Relaxed structures from a DFT study of an O vacancy near the interface of Al2O3 on GaN(0001)

They can include metastable forms and reference structures, such as a clean host or a free molecule. Learned potentials proposed many of the starting structures, and made any amorphous part.

A reaction's end (Al52Ga75H6N75O78), relaxed in r2SCAN:
286
Lattice="11.4785 0 0 -0.4415 11.47 0 -0.3313 -0.3754 23.6772" pbc="T T T"
N 8.772 2.425 0.143
N 2.532 4.011 0.08
N 6.99 8.525 0.111
N 0.826 10.129 0.145
N 6.553 0.159 0.225
N 0.351 1.692 0.212
N 10.99 4.775 0.181
N 4.745 6.278 0.172
N 3.895 9.365 0.155
N 1.691 7.069 0.264
N 10.067 7.84 0.254
N 9.184 10.876 0.274
Ga 5.172 1.476 0.699
Ga 2.173 2.202 0.735
Ga 7.368 3.714 0.688
Ga 6.574 6.71 0.728
Ga 10.501 3 0.83
Ga 4.322 4.465 0.759
Ga 9.584 5.998 0.773
Ga 3.485 7.582 0.844
Ga 5.667 9.811 0.816
Ga 2.588 10.648 0.816
Ga 8.312 0.698 0.876
Ga 1.258 5.25 0.851
Ga 0.364 8.362 0.874
Ga 8.704 9.076 0.887
Ga 10.971 11.363 0.868
N 5.196 1.437 2.671
N 2.119 2.202 2.694
N 7.406 3.727 2.665
N 4.315 4.485 2.711
N 9.61 6.017 2.723
N 6.546 6.774 2.69
N 5.656 9.841 2.745
N 8.294 0.679 2.789
N 10.508 2.968 2.756
N 1.238 5.265 2.773
N 3.444 7.565 2.767
N 0.356 8.328 2.788
N 8.729 9.085 2.799
N 2.559 10.623 2.75
N 10.953 11.378 2.784
Ga 5.649 3.212 3.345
Ga 6.512 0.172 3.381
Ga 3.444 0.942 3.376
Ga 0.364 1.7 3.402
Ga 8.728 2.475 3.392
Ga 2.56 3.974 3.388
Ga 10.941 4.756 3.401
Ga 7.847 5.495 3.365
Ga 4.777 6.268 3.358
Ga 1.682 7.045 3.422
Ga 10.058 7.795 3.405
Ga 6.963 8.552 3.401
Ga 3.885 9.35 3.403
Ga 0.803 10.111 3.431
Ga 9.179 10.874 3.43
N 6.518 0.168 5.326
N 3.427 0.93 5.326
N 0.348 1.687 5.348
N 8.735 2.459 5.342
N 5.646 3.215 5.302
N 2.543 3.976 5.339
N 10.938 4.745 5.349
N 7.848 5.507 5.314
N 4.763 6.281 5.311
N 10.059 7.798 5.349
N 6.965 8.576 5.344
N 3.873 9.347 5.343
N 1.665 7.037 5.359
N 0.784 10.097 5.365
N 9.179 10.869 5.367
Ga 4.32 4.492 5.937
Ga 11.387 -0.095 6.009
Ga 8.283 0.672 5.983
Ga 5.191 1.439 5.964
Ga 2.107 2.194 5.996
Ga 10.503 2.959 5.992
Ga 7.404 3.73 5.968
Ga 1.222 5.253 5.998
Ga 9.606 6.015 5.979
Ga 6.53 6.787 5.958
Ga 3.435 7.556 5.964
Ga 0.341 8.312 6.003
Ga 8.739 9.079 5.99
Ga 5.638 9.859 5.978
Ga 2.546 10.62 5.99
N 8.28 0.661 7.937
N 5.171 1.441 7.911
N 7.403 3.73 7.922
N 4.312 4.502 7.883
N 9.595 6.011 7.929
N 6.533 6.808 7.904
N 3.418 7.563 7.911
N 8.751 9.081 7.939
N 5.626 9.878 7.926
N 2.524 10.615 7.936
N -0.088 -0.11 7.96
N 2.091 2.187 7.955
N 10.505 2.945 7.953
N 1.207 5.251 7.969
N 0.336 8.301 7.955
Ga 5.625 3.22 8.522
Ga 2.564 3.972 8.537
Ga 4.76 6.293 8.492
Ga 6.965 8.609 8.531
Ga 3.856 9.351 8.546
Ga 6.501 0.198 8.581
Ga 3.421 0.913 8.584
Ga 0.333 1.657 8.622
Ga 8.728 2.442 8.555
Ga 10.896 4.74 8.584
Ga 7.831 5.521 8.565
Ga 1.668 7.045 8.581
Ga 10.053 7.778 8.589
Ga 0.779 10.073 8.618
Ga 9.181 10.871 8.589
N 4.763 6.317 10.416
N 6.464 0.256 10.542
N 3.392 0.899 10.546
N 8.728 2.442 10.501
N 5.613 3.235 10.463
N 2.592 3.965 10.499
N 7.795 5.524 10.533
N 10.048 7.745 10.544
N 6.965 8.661 10.469
N 3.84 9.363 10.487
N 9.198 10.879 10.539
N 0.319 1.617 10.616
N 10.863 4.735 10.566
N 1.684 7.015 10.574
N 0.782 10.006 10.585
Ga 1.213 5.199 10.997
Ga 2.101 2.19 11.132
Ga 10.468 2.919 11.136
Ga 7.381 3.71 11.05
Ga 4.361 4.556 11.059
Ga 6.489 6.861 11.073
Ga 3.472 7.58 11.088
Ga 8.754 9.102 11.086
Ga 5.607 9.925 11.075
Ga 8.267 0.659 11.198
Ga 5.105 1.517 11.199
Ga 0.319 8.222 11.243
Ga 2.519 10.586 11.207
Ga 9.52 6.012 11.267
Ga -0.527 11.257 11.296
H 8.305 0.598 12.734
O 1.118 4.984 12.841
O 6.531 7.365 12.849
O 7.309 3.342 12.883
O 4.807 4.81 12.898
O 3.859 7.521 12.902
O 9.034 8.956 12.924
O 5.28 10.028 12.89
O 4.653 2.009 13.013
O 1.853 2.374 12.969
O 10.43 2.992 13.101
O 9.002 6.127 13.135
O -0.277 10.682 13.105
O 2.52 10.785 13.096
O 0.183 7.82 13.152
Al 8.095 7.664 13.647
Al 5.617 3.359 13.743
Al 0.604 3.493 13.735
Al 5.254 8.42 13.793
Al 8.759 2.93 13.873
Al 4.037 6.067 13.904
Al 0.852 6.362 13.901
Al 10.534 9.181 14.05
Al 4.11 10.928 13.983
Al 3.023 2.326 14.328
Al 1.114 11.044 14.304
O 2.432 6.194 14.743
O 8.688 1.375 14.764
O 6.906 8.646 14.821
O -0.271 5.326 14.874
Al 9.378 5.759 14.884
O 5.594 0.484 14.994
O 4.145 3.642 14.966
O 4.24 9.446 15.001
O 5.028 6.859 15.112
O 9.538 7.64 15.095
O 0.485 0.73 15.2
O 3.156 0.689 15.159
O 6.642 3.009 15.235
O 8.946 4.073 15.163
O 0.656 9.513 15.23
O 9.426 10.277 15.193
Al 10.196 0.525 15.338
O 1.476 3.089 15.263
Al 7.053 1.221 15.576
O 7.523 6.004 15.757
Al 7.911 9.701 15.852
Al 6.442 7.373 16.132
Al 7.443 4.261 16.268
Al 4.541 0.859 16.479
Al 2.528 6.536 16.465
O 7.263 11.142 16.533
Al 0.717 2.037 16.566
Al 4.343 3.972 16.688
Al -0.093 5.223 16.658
Al 4.077 9.208 16.689
O 10.391 1.543 16.775
Al 0.879 8.782 16.831
O 0.806 6.725 16.858
O 2.648 8.237 16.877
O 9.781 5.875 17.003
Al 9.395 7.613 16.969
O 7.837 8.403 17.06
O 6.171 1.475 17.211
O 3.837 2.374 17.243
O 0.162 3.671 17.441
O 5.918 4.512 17.38
O 3.228 5.22 17.398
O 5.307 8.089 17.403
O 10.621 8.808 17.403
O 4.008 10.793 17.492
O 8.501 3.812 17.742
Al 7.145 0.366 18.049
Al 9.532 2.437 17.97
O 1.556 1.441 18.092
O 1.432 9.794 18.448
O 8.516 1.16 18.734
Al 9.029 5.272 18.691
Al 3.278 2.306 18.909
O 9.051 7.094 18.965
Al 10.388 9.443 19.02
Al 1.592 -0.001 19.145
Al 5.062 7.699 19.112
Al 5.874 4.599 19.194
Al 0.351 3.505 19.305
O 2.173 3.685 19.328
O 10.752 5.054 19.333
H 8.194 7.391 19.32
O 5.943 10.807 19.27
O -0.583 11.118 19.264
O 10.568 2.263 19.422
Al 3.001 5.293 19.367
O 4.688 6.012 19.394
O 8.76 10.102 19.375
Al 4.112 10.678 19.381
O 1.789 6.624 19.493
O 3.728 8.847 19.463
O 3.388 0.599 19.571
Al 1.887 8.46 19.606
Al 9.905 0.561 19.67
O 4.811 3.222 19.668
O 7.534 5.048 19.809
O -0.04 8.253 19.826
Al 0.038 6.517 19.944
O 6.582 8.072 19.948
Al 7.17 9.711 19.855
O 1.571 -0.172 21.158
O 0.565 3.688 21.251
O 3.036 5.153 21.296
O 3.971 10.66 21.327
O 9.357 0.629 21.388
O 6.937 2.646 21.407
O 1.913 8.747 21.414
O 5.677 4.794 21.528
O 3.403 2.303 21.56
Al 5.171 2.996 21.592
O 9.161 3.748 21.565
Al 7.476 4.516 21.611
O 10.813 6.279 21.579
H 8.232 7.338 21.618
O 7.284 9.797 21.619
Al 3.167 0.501 21.723
O 4.802 7.692 21.681
O 10.206 9.365 21.723
Al 2.236 3.663 21.879
Al 6.607 8.137 21.909
Al 8.508 2.112 21.973
Al 10.677 4.493 22.022
Al 4.438 5.944 22.007
Al 3.597 9.032 21.979
Al 0.534 9.807 21.963
Al 9.798 7.627 22.13
Al 8.831 10.482 22.144
H 6.25 -0.258 22.882
H 0.003 1.292 22.867
H 1.359 6.71 22.921
N 5.27 2.848 23.632
N 7.565 5.093 23.566
N 3.105 0.516 23.668

A reaction's end (Al52Ga75H6N75O78), relaxed in r2SCAN:
286
Lattice="11.4785 0 0 -0.4415 11.47 0 -0.3313 -0.3754 23.6772" pbc="T T T"
N 7.898 5.496 0.001
N 8.749 2.444 0.112
N 2.542 4.007 0.084
N 10.966 4.783 0.099
N 4.793 6.262 0.098
N 6.994 8.551 0.135
N 0.819 10.112 0.08
N 6.55 0.166 0.239
N 0.349 1.692 0.196
N 1.705 7.064 0.239
N 3.91 9.375 0.2
N 10.074 7.847 0.271
N 9.164 10.892 0.292
Ga 5.172 1.473 0.696
Ga 2.172 2.2 0.712
Ga 7.37 3.722 0.674
Ga 4.342 4.474 0.718
Ga 6.576 6.749 0.735
Ga 10.485 3.011 0.761
Ga 1.236 5.244 0.788
Ga 9.61 6.009 0.776
Ga 3.519 7.557 0.782
Ga 0.379 8.365 0.846
Ga 5.687 9.821 0.817
Ga 2.566 10.636 0.784
Ga 10.972 11.348 0.816
Ga 8.306 0.726 0.864
Ga 8.702 9.087 0.879
N 5.198 1.437 2.68
N 2.126 2.202 2.68
N 10.515 2.975 2.716
N 7.413 3.732 2.668
N 4.325 4.493 2.694
N 1.24 5.265 2.733
N 9.629 6.019 2.73
N 6.55 6.784 2.706
N 3.459 7.556 2.731
N 2.558 10.624 2.735
N 8.299 0.691 2.788
N 0.373 8.332 2.773
N 8.741 9.089 2.803
N 5.667 9.85 2.756
N 10.965 11.378 2.754
Ga 5.653 3.218 3.326
Ga 7.858 5.503 3.349
Ga 4.783 6.271 3.345
Ga 6.52 0.178 3.376
Ga 3.445 0.94 3.36
Ga 0.366 1.703 3.365
Ga 8.742 2.486 3.372
Ga 2.567 3.981 3.351
Ga 10.955 4.752 3.379
Ga 1.696 7.041 3.386
Ga 10.075 7.801 3.387
Ga 6.973 8.562 3.397
Ga 3.888 9.347 3.369
Ga 0.809 10.115 3.413
Ga 9.191 10.882 3.406
N 6.529 0.176 5.324
N 3.436 0.935 5.315
N 0.359 1.692 5.323
N 8.752 2.467 5.328
N 5.656 3.222 5.29
N 2.554 3.982 5.314
N 10.955 4.747 5.335
N 7.864 5.514 5.303
N 4.774 6.287 5.302
N 1.679 7.039 5.336
N 10.076 7.803 5.337
N 6.98 8.582 5.342
N 3.881 9.35 5.322
N 0.796 10.103 5.354
N 9.196 10.877 5.352
Ga 7.419 3.736 5.95
Ga 4.328 4.497 5.923
Ga 6.544 6.79 5.947
Ga -0.076 -0.086 5.998
Ga 8.299 0.678 5.967
Ga 5.2 1.446 5.953
Ga 2.116 2.201 5.978
Ga 10.52 2.962 5.982
Ga 1.238 5.258 5.984
Ga 9.623 6.02 5.965
Ga 3.447 7.561 5.95
Ga 0.359 8.315 5.988
Ga 8.758 9.086 5.976
Ga 5.647 9.863 5.963
Ga 2.56 10.624 5.979
N 8.301 0.665 7.92
N 5.186 1.446 7.9
N 2.107 2.197 7.939
N 10.528 2.948 7.944
N 7.425 3.736 7.9
N 4.324 4.507 7.869
N 9.618 6.016 7.916
N 6.552 6.808 7.892
N 3.436 7.569 7.899
N 0.357 8.307 7.942
N 8.775 9.085 7.925
N 5.642 9.875 7.911
N 2.545 10.624 7.929
N -0.064 -0.098 7.954
N 1.227 5.256 7.958
Ga 8.745 2.448 8.544
Ga 5.645 3.231 8.506
Ga 2.582 3.975 8.545
Ga 4.779 6.297 8.488
Ga 6.988 8.61 8.518
Ga 3.873 9.356 8.546
Ga 6.519 0.198 8.564
Ga 3.433 0.928 8.59
Ga 0.36 1.667 8.633
Ga 10.915 4.745 8.581
Ga 7.853 5.523 8.558
Ga 1.688 7.052 8.577
Ga 10.076 7.783 8.588
Ga 0.801 10.079 8.614
Ga 9.203 10.875 8.58
N 5.641 3.251 10.431
N 4.788 6.32 10.409
N 6.491 0.244 10.516
N 3.406 0.924 10.548
N 8.745 2.448 10.483
N 2.608 3.973 10.507
N 7.823 5.528 10.521
N 10.077 7.748 10.543
N 6.996 8.658 10.45
N 3.859 9.367 10.488
N 9.223 10.881 10.526
N 0.355 1.635 10.632
N 10.883 4.741 10.557
N 1.704 7.027 10.562
N 0.809 10.017 10.579
Ga 1.232 5.215 11.005
Ga 10.481 2.925 11.142
Ga 7.399 3.716 11.055
Ga 4.386 4.556 11.067
Ga 6.517 6.861 11.074
Ga 3.496 7.577 11.1
Ga 8.779 9.104 11.094
Ga 5.64 9.912 11.067
Ga 8.287 0.664 11.18
Ga 5.151 1.524 11.182
Ga 2.132 2.214 11.217
Ga 2.546 10.608 11.211
Ga 9.541 6.015 11.28
Ga 0.346 8.236 11.255
Ga -0.505 11.27 11.294
H 8.329 0.611 12.713
O 1.112 5.038 12.839
O 6.588 7.369 12.839
O 4.785 1.974 12.947
O 7.323 3.374 12.884
O 4.788 4.792 12.901
O 3.87 7.477 12.905
O 9.074 8.957 12.925
O 5.338 9.96 12.884
O 1.837 2.468 13.058
O 10.395 3.009 13.081
O 9.034 6.119 13.14
O -0.247 10.715 13.09
O 2.565 10.83 13.099
O 0.225 7.863 13.169
Al 5.607 3.337 13.742
Al 8.144 7.664 13.67
Al 0.505 3.602 13.791
Al 5.293 8.343 13.817
Al 8.734 2.902 13.884
Al 4.009 6.031 13.945
Al 0.835 6.385 13.939
Al 4.173 10.845 13.941
Al 10.568 9.212 14.066
Al 1.131 11.166 14.301
Al 2.841 2.436 14.547
O 8.633 1.333 14.751
O -0.298 5.237 14.821
O 2.406 6.2 14.791
Al 9.328 5.726 14.927
O 6.957 8.601 14.862
O 5.515 0.459 14.995
O 4.097 3.682 14.988
O 4.25 9.389 14.99
O 5.076 6.834 15.074
O 9.63 7.616 15.109
O 0.391 0.805 15.154
O 3.013 0.768 15.221
O 6.615 2.985 15.246
O 8.969 3.999 15.201
O 0.706 9.657 15.235
O 9.432 10.241 15.212
Al 10.122 0.498 15.365
O 1.338 3.17 15.374
Al 7.002 1.17 15.585
O 7.515 5.928 15.662
Al 7.952 9.627 15.943
Al 6.488 7.303 16.145
Al 7.452 4.215 16.311
Al 4.481 0.83 16.481
Al 2.399 6.479 16.544
Al 0.6 1.97 16.622
Al -0.177 5.027 16.62
O 7.246 11.086 16.551
Al 4.363 3.987 16.733
Al 4.053 9.133 16.683
O 10.309 1.412 16.851
O 9.716 5.796 16.945
O 2.546 8.214 16.851
Al 0.967 9.139 16.89
O 0.74 6.422 16.975
Al 9.602 7.583 17.035
O 7.956 8.266 17.094
O 6.127 1.421 17.202
O 3.797 2.379 17.213
O 5.931 4.531 17.413
O 5.306 8.021 17.38
O 10.758 8.886 17.419
O 3.956 10.747 17.447
O -0.071 3.524 17.516
O 3.264 5.24 17.453
O 8.48 3.815 17.811
Al 9.565 2.46 18.03
Al 7.137 0.359 18.074
O 1.512 1.412 18.097
O 1.532 9.874 18.48
Al 9.045 5.351 18.72
O 8.484 1.181 18.759
Al 3.256 2.309 18.893
O 9.668 7.167 18.973
Al 5.061 7.677 19.113
Al 10.289 9.34 19.088
Al 1.532 0.007 19.204
O 5.898 10.771 19.239
O 2.115 3.677 19.328
Al 5.872 4.583 19.256
Al 4.073 10.659 19.348
O -0.628 11.045 19.282
Al 0.301 3.457 19.399
Al 2.919 5.316 19.403
O 3.719 8.823 19.399
O 8.692 10.112 19.375
O 10.557 2.186 19.516
O 10.685 4.931 19.486
O 4.664 6 19.519
O 1.679 6.645 19.487
O 3.371 0.609 19.57
O 4.772 3.186 19.602
Al 9.853 0.501 19.682
Al 1.909 8.455 19.654
O 7.53 5.218 19.783
Al -0.205 6.652 19.785
Al 7.116 9.685 19.879
O 6.525 8.078 19.952
O 0.071 8.471 20.035
O 1.551 -0.198 21.152
O 6.713 1.969 21.347
O 0.538 3.616 21.316
O 3.051 5.135 21.305
O 3.951 10.655 21.318
O 9.326 0.625 21.414
Al 5.203 2.81 21.528
O 5.724 4.537 21.467
O 10.79 6.32 21.547
H 8.338 7.411 21.522
O 1.986 8.732 21.466
O 3.393 2.275 21.573
O 8.927 3.817 21.584
O 7.224 9.769 21.646
Al 3.149 0.475 21.698
Al 7.47 4.993 21.675
O 4.721 7.724 21.691
O 10.125 9.392 21.769
Al 0.49 9.704 21.824
Al 8.33 2.089 21.901
Al 2.239 3.656 21.875
Al 10.585 4.512 21.884
Al 4.564 5.908 21.876
H 6.623 6.443 21.867
Al 6.573 8.052 21.879
Al 3.615 9.052 22.024
Al 9.786 7.648 22.134
Al 8.753 10.488 22.152
H 6.258 -0.223 22.894
H 0.001 1.292 22.851
H 1.36 6.71 22.896
N 3.101 0.51 23.67
N 5.28 2.834 23.665

A reaction's end (Al52Ga75H6N75O78), relaxed in HSE06:
286
Lattice="11.4785 0 0 -0.4415 11.47 0 -0.3313 -0.3754 23.6772" pbc="T T T"
N 3.453 0.903 0.019
N 5.617 3.224 0.025
N 8.747 2.451 0.14
N 2.536 4.016 0.069
N 7.888 5.484 0.101
N 4.778 6.28 0.148
N 6.556 0.17 0.245
N 0.351 1.707 0.228
N 10.969 4.779 0.173
N 10.096 7.874 0.205
N 7.003 8.547 0.163
N 3.912 9.373 0.161
N 0.863 10.157 0.199
N 1.703 7.077 0.271
N 9.193 10.901 0.282
Ga 5.192 1.485 0.719
Ga 2.178 2.214 0.724
Ga 7.376 3.734 0.719
Ga 4.335 4.483 0.734
Ga 10.472 3.011 0.807
Ga 1.247 5.25 0.814
Ga 9.602 6.041 0.783
Ga 6.582 6.756 0.757
Ga 3.515 7.577 0.808
Ga 5.7 9.815 0.795
Ga 2.626 10.655 0.832
Ga 8.315 0.719 0.859
Ga 0.378 8.378 0.869
Ga 8.715 9.092 0.856
Ga 10.97 11.375 0.868
N 5.201 1.445 2.698
N 2.126 2.21 2.695
N 7.411 3.728 2.712
N 4.318 4.498 2.71
N 9.632 6.041 2.743
N 6.542 6.79 2.734
N 8.302 0.69 2.789
N 10.508 2.979 2.752
N 1.242 5.271 2.754
N 3.454 7.571 2.752
N 0.368 8.34 2.789
N 8.748 9.095 2.792
N 5.662 9.856 2.75
N 2.576 10.633 2.769
N 10.963 11.391 2.792
Ga 5.65 3.226 3.345
Ga 6.522 0.179 3.376
Ga 3.45 0.953 3.377
Ga 0.366 1.716 3.389
Ga 8.734 2.481 3.394
Ga 2.565 3.987 3.369
Ga 10.949 4.766 3.387
Ga 7.857 5.51 3.354
Ga 4.779 6.278 3.355
Ga 1.693 7.05 3.399
Ga 10.069 7.815 3.404
Ga 6.975 8.571 3.388
Ga 3.901 9.353 3.392
Ga 0.814 10.123 3.421
Ga 9.185 10.882 3.415
N 6.524 0.18 5.327
N 3.43 0.942 5.329
N 0.353 1.699 5.341
N 8.743 2.468 5.347
N 5.646 3.227 5.306
N 2.545 3.987 5.329
N 10.945 4.755 5.343
N 7.857 5.519 5.314
N 4.764 6.291 5.313
N 1.671 7.045 5.346
N 6.974 8.591 5.341
N 3.878 9.354 5.339
N 10.067 7.812 5.351
N 0.791 10.108 5.36
N 9.185 10.88 5.361
Ga 4.321 4.503 5.931
Ga 6.537 6.799 5.945
Ga 11.393 -0.084 5.998
Ga 8.29 0.68 5.977
Ga 5.196 1.449 5.958
Ga 2.109 2.206 5.988
Ga 10.51 2.97 5.986
Ga 7.409 3.743 5.956
Ga 1.227 5.264 5.986
Ga 9.613 6.026 5.969
Ga 3.439 7.565 5.955
Ga 0.35 8.322 5.992
Ga 8.746 9.091 5.982
Ga 5.645 9.869 5.967
Ga 2.553 10.628 5.981
N 8.286 0.669 7.93
N 5.174 1.448 7.905
N 2.094 2.197 7.946
N 10.513 2.954 7.945
N 7.407 3.74 7.91
N 4.312 4.51 7.874
N 9.603 6.019 7.919
N 6.537 6.816 7.893
N 3.422 7.571 7.902
N 0.342 8.309 7.943
N 8.757 9.089 7.932
N 5.63 9.884 7.915
N 2.529 10.624 7.927
N -0.082 -0.1 7.951
N 1.211 5.26 7.957
Ga 8.733 2.454 8.543
Ga 5.628 3.23 8.509
Ga 2.567 3.981 8.533
Ga 4.765 6.3 8.483
Ga 6.969 8.617 8.522
Ga 3.86 9.36 8.538
Ga 6.505 0.203 8.572
Ga 3.422 0.923 8.58
Ga 0.338 1.665 8.621
Ga 10.9 4.75 8.579
Ga 7.837 5.53 8.556
Ga 1.673 7.054 8.572
Ga 10.059 7.787 8.582
Ga 0.784 10.08 8.611
Ga 9.188 10.878 8.582
N 5.614 3.245 10.442
N 4.768 6.32 10.404
N 6.468 0.258 10.527
N 3.389 0.909 10.536
N 8.733 2.457 10.481
N 2.591 3.975 10.489
N 7.8 5.532 10.519
N 10.052 7.752 10.533
N 6.967 8.671 10.455
N 3.84 9.37 10.474
N 9.202 10.884 10.528
N 0.324 1.626 10.611
N 10.867 4.746 10.556
N 1.686 7.025 10.556
N 0.785 10.011 10.573
Ga 7.379 3.717 11.041
Ga 1.216 5.213 10.996
Ga 2.106 2.203 11.148
Ga 10.47 2.93 11.137
Ga 4.363 4.559 11.057
Ga 6.494 6.869 11.064
Ga 3.477 7.585 11.078
Ga 8.755 9.106 11.084
Ga 5.606 9.929 11.077
Ga 8.272 0.674 11.177
Ga 5.113 1.523 11.185
Ga 0.322 8.228 11.243
Ga 2.521 10.594 11.204
Ga 9.521 6.023 11.27
Ga -0.523 11.26 11.294
H 8.327 0.635 12.717
O 1.121 5.012 12.831
O 6.54 7.371 12.83
O 7.295 3.343 12.861
O 4.78 4.798 12.896
O 3.854 7.515 12.885
O 9.037 8.951 12.911
O 5.257 10.024 12.882
O 4.677 1.989 12.973
O 1.845 2.419 12.975
O 10.416 3.011 13.083
O 9.019 6.136 13.129
O 0.195 7.821 13.139
O -0.275 10.678 13.093
O 2.507 10.777 13.085
Al 5.596 3.334 13.738
Al 8.097 7.664 13.654
Al 0.575 3.542 13.752
Al 5.252 8.416 13.798
Al 8.733 2.928 13.866
Al 4.034 6.074 13.901
Al 0.86 6.373 13.914
Al 4.091 10.924 13.99
Al 10.522 9.182 14.061
Al 1.101 11.037 14.314
Al 2.96 2.331 14.378
O 8.677 1.373 14.752
O 2.438 6.197 14.756
O 6.902 8.658 14.792
O -0.252 5.288 14.855
Al 9.377 5.767 14.907
O 5.573 0.487 14.99
O 4.132 3.613 14.965
O 4.232 9.443 15.004
O 3.133 0.67 15.139
O 8.924 4.084 15.131
O 5.043 6.878 15.072
O 9.539 7.652 15.085
O 0.471 0.725 15.205
O 6.643 2.996 15.212
O 0.626 9.507 15.235
O 9.415 10.289 15.174
Al 10.181 0.533 15.345
O 1.444 3.082 15.269
Al 7.039 1.212 15.582
O 7.512 6.015 15.741
Al 7.901 9.712 15.831
Al 6.436 7.388 16.131
Al 7.427 4.264 16.248
Al 4.533 0.842 16.482
Al 2.513 6.531 16.49
O 7.256 11.151 16.519
Al 0.695 2.037 16.588
Al 4.331 3.95 16.697
Al -0.097 5.207 16.654
Al 4.057 9.191 16.697
O 10.381 1.564 16.766
O 0.789 6.713 16.85
Al 0.843 8.778 16.848
O 9.777 5.857 16.931
O 2.609 8.242 16.866
Al 9.364 7.605 16.992
O 7.812 8.419 17.018
O 6.155 1.452 17.211
O 3.795 2.349 17.213
O 5.905 4.495 17.35
O 3.22 5.207 17.41
O 5.263 8.047 17.393
O 10.595 8.81 17.431
O 0.179 3.677 17.458
O 3.993 10.781 17.488
O 8.498 3.794 17.7
Al 9.501 2.414 17.978
Al 7.128 0.339 18.06
O 1.533 1.438 18.104
O 1.38 9.774 18.486
O 8.511 1.131 18.718
Al 8.976 5.257 18.666
O 8.993 7.069 18.826
Al 3.263 2.305 18.896
Al 5.054 7.697 19.137
Al 10.378 9.449 19.065
Al 1.578 0.004 19.167
Al 5.871 4.567 19.185
H 8.171 7.397 19.23
Al 0.317 3.502 19.323
O 10.703 5.048 19.336
O 5.935 10.774 19.273
O -0.596 11.133 19.303
O 10.527 2.274 19.433
O 2.14 3.667 19.387
Al 3.021 5.263 19.411
O 4.697 5.996 19.431
O 3.697 8.85 19.446
O 8.752 10.117 19.447
Al 4.11 10.672 19.389
O 1.784 6.608 19.511
O 3.378 0.594 19.558
O 4.74 3.241 19.592
Al 1.865 8.449 19.638
Al 9.869 0.557 19.717
O 7.497 5.066 19.726
O 6.593 8.074 19.868
O -0.097 8.209 19.869
Al 7.155 9.7 19.943
Al 0.036 6.477 19.961
O 1.587 -0.098 21.193
H 8.663 7.732 21.166
O 0.513 3.679 21.277
O 3.08 5.145 21.315
O 3.955 10.662 21.33
O 9.322 0.67 21.424
O 6.699 1.974 21.365
O 1.896 8.793 21.431
O 5.721 4.59 21.539
O 3.429 2.297 21.585
Al 5.232 2.866 21.603
O 8.923 3.866 21.623
O 10.877 6.248 21.613
O 4.743 7.694 21.632
Al 3.196 0.513 21.731
Al 7.424 5.23 21.718
O 7.3 9.689 21.687
Al 2.238 3.667 21.844
O 10.322 9.52 21.782
Al 8.306 2.156 21.933
Al 4.57 5.913 21.947
Al 6.716 7.832 21.88
Al 10.563 4.473 21.996
Al 3.613 9.026 21.969
Al 0.584 9.903 22.017
Al 9.943 7.72 22.054
Al 8.816 10.489 22.131
H 6.263 -0.213 22.903
H -0.018 1.307 22.888
H 1.355 6.71 22.932
